Relaxed crystal structures

RuSi4P4 (P1), relaxed in r2SCAN:
{"group": "P1", "cell": {"a": 5.322, "b": 5.735, "c": 6.296, "alpha": 85.46, "beta": 65.99, "gamma": 64.76}, "sites": [["Ru", "1a", 0, 0, 0], ["Si", "1a", 0.4711, -0.101, 0.6765], ["Si", "1a", 0.1177, 0.2432, 0.2003], ["Si", "1a", 0.7546, 0.3965, 0.8847], ["Si", "1a", 0.303, 0.4988, 0.4628], ["P", "1a", 0.5083, 1.0793, 0.3331], ["P", "1a", 0.8839, 0.7546, 0.7839], ["P", "1a", 0.2513, 0.6005, 0.1221], ["P", "1a", 0.688, 0.4748, 0.5373]]}

RuSi4P4 (Cc), relaxed in r2SCAN:
{"group": "Cc", "cell": {"a": 12.378, "b": 5.685, "c": 9.371, "beta": 112.08}, "sites": [["Ru", "4a", 0, 0.0078, 0], ["Si", "4a", 0.1113, 0.294, 0.1681], ["Si", "4a", 0.8503, 0.8436, 0.5744], ["Si", "4a", 0.9439, 0.3099, 0.8185], ["Si", "4a", 0.227, 0.8262, 0.3763], ["P", "4a", 0.8895, 0.7002, 0.8218], ["P", "4a", 0.1703, 0.1753, 0.4213], ["P", "4a", 0.0661, 0.6831, 0.1883], ["P", "4a", 0.7778, 0.1818, 0.6187]]}
